Relaxed structures: SrAg5In

The outermost plane of Ag on both faces of a (100) film of SrAg5In was replaced by Li, Au or Hg. The film has 14 atoms in its cell. They relaxed, at the in-plane lattice that an earlier step gave it.

A (100) film of SrAg5In, about 7 Å thick, relaxed in PBEsol (our DFT code):
14
Lattice="5.4912 0 0 0 7.185 0 0 0 19.3587" pbc="T T F"
Ag 0.01 2.213 6.62
Ag 0.01 4.972 6.62
Sr 2.763 3.593 7.669
In 4.085 0 7.838
Ag 1.342 0 7.995
Ag 0.013 2.166 9.357
Ag 0.013 5.019 9.357
Ag 2.759 1.427 10.002
Ag 2.759 5.758 10.002
Ag 4.087 3.593 11.364
In 1.339 3.593 11.521
Sr 0.018 0 11.69
Ag 2.756 1.379 12.738
Ag 2.756 5.806 12.738

A (100) film of SrAg5In, about 7 Å thick, relaxed in LDA (SIESTA):
14
Lattice="5.4912 0 0 0 7.185 0 0 0 19.3587" pbc="T T F"
Ag 0.027 2.235 6.704
Ag 0.027 4.95 6.704
Sr 2.776 3.593 7.714
In 4.06 0 7.807
Ag 1.309 0 8.043
Ag 0.019 2.174 9.386
Ag 0.019 5.011 9.386
Ag 2.764 1.419 9.973
Ag 2.764 5.766 9.973
Ag 4.054 3.593 11.315
Sr 0.03 0 11.645
In 1.314 3.593 11.552
Ag 2.773 1.358 12.655
Ag 2.773 5.828 12.655

A (100) film of SrAg5In, about 7 Å thick, with Li for the outermost Ag, relaxed in PBEsol (our DFT code):
14
Lattice="5.4912 0 0 0 7.185 0 0 0 19.1171" pbc="T T F"
Li 0.104 1.727 6.278
Li 0.104 5.458 6.278
Sr 2.763 3.593 7.823
In 4.004 0 7.853
Ag 1.329 0 7.988
Ag 5.457 2.219 8.983
Ag 5.457 4.966 8.983
Ag 2.711 1.374 10.134
Ag 2.711 5.811 10.134
Ag 4.075 3.593 11.129
Sr 0.017 0 11.294
In 1.259 3.593 11.264
Li 2.85 1.866 12.839
Li 2.85 5.319 12.839

A (100) film of SrAg5In, about 7 Å thick, with Li for the outermost Ag, relaxed in LDA (SIESTA):
14
Lattice="5.4912 0 0 0 7.185 0 0 0 19.1171" pbc="T T F"
Li 0.14 1.741 6.371
Li 0.14 5.444 6.371
In 3.972 0 7.849
Sr 2.761 3.593 7.882
Ag 1.301 0 8.051
Ag 5.453 2.224 8.992
Ag 5.453 4.961 8.992
Ag 2.707 1.369 10.125
Ag 2.707 5.816 10.125
Ag 4.047 3.593 11.066
Sr 0.015 0 11.235
In 1.227 3.593 11.268
Li 2.885 1.851 12.746
Li 2.885 5.334 12.746

A (100) film of SrAg5In, about 7 Å thick, with Au for the outermost Ag, relaxed in PBEsol (our DFT code):
14
Lattice="5.4912 0 0 0 7.185 0 0 0 19.1171" pbc="T T F"
Au 5.447 2.244 6.61
Au 5.447 4.941 6.61
Sr 2.719 3.593 7.364
In 4.109 0 7.636
Ag 1.354 0 7.855
Ag 0.072 2.137 9.351
Ag 0.072 5.048 9.351
Ag 2.817 1.455 9.766
Ag 2.817 5.73 9.766
Ag 4.099 3.593 11.262
In 1.363 3.593 11.481
Sr 5.464 0 11.753
Au 2.701 1.348 12.507
Au 2.701 5.837 12.507

A (100) film of SrAg5In, about 7 Å thick, with Au for the outermost Ag, relaxed in LDA (SIESTA):
14
Lattice="5.4912 0 0 0 7.185 0 0 0 19.1171" pbc="T T F"
Au 5.466 2.253 6.675
Au 5.466 4.932 6.675
Sr 2.735 3.593 7.442
In 4.074 0 7.599
Ag 1.318 0 7.907
Ag 0.08 2.153 9.371
Ag 0.08 5.032 9.371
Ag 2.825 1.439 9.747
Ag 2.825 5.746 9.747
Ag 4.063 3.593 11.21
In 1.329 3.593 11.518
Sr 5.48 0 11.676
Au 2.721 1.339 12.442
Au 2.721 5.846 12.442

A (100) film of SrAg5In, about 7 Å thick, with Hg for the outermost Ag, relaxed in PBEsol (our DFT code):
14
Lattice="5.4912 0 0 0 7.185 0 0 0 19.1171" pbc="T T F"
Hg 0.153 2.086 6.237
Hg 0.153 5.099 6.237
Sr 2.806 3.593 7.566
In 3.991 0 7.849
Ag 1.304 0 7.878
Ag 5.406 2.153 9.168
Ag 5.406 5.032 9.168
Ag 2.66 1.44 9.949
Ag 2.66 5.745 9.949
Ag 4.05 3.593 11.239
In 1.245 3.593 11.269
Sr 0.06 0 11.551
Hg 2.899 1.507 12.88
Hg 2.899 5.678 12.88

A (100) film of SrAg5In, about 7 Å thick, with Hg for the outermost Ag, relaxed in LDA (SIESTA):
14
Lattice="5.4912 0 0 0 7.185 0 0 0 19.1171" pbc="T T F"
Hg 0.098 2.168 6.505
Hg 0.098 5.017 6.505
In 3.993 0 7.64
Sr 2.808 3.593 7.61
Ag 1.301 0 7.89
Ag 5.461 2.15 9.298
Ag 5.461 5.035 9.298
Ag 2.715 1.442 9.819
Ag 2.715 5.743 9.819
Ag 4.047 3.593 11.227
Sr 0.063 0 11.507
In 1.248 3.593 11.478
Hg 2.843 1.424 12.612
Hg 2.843 5.761 12.612
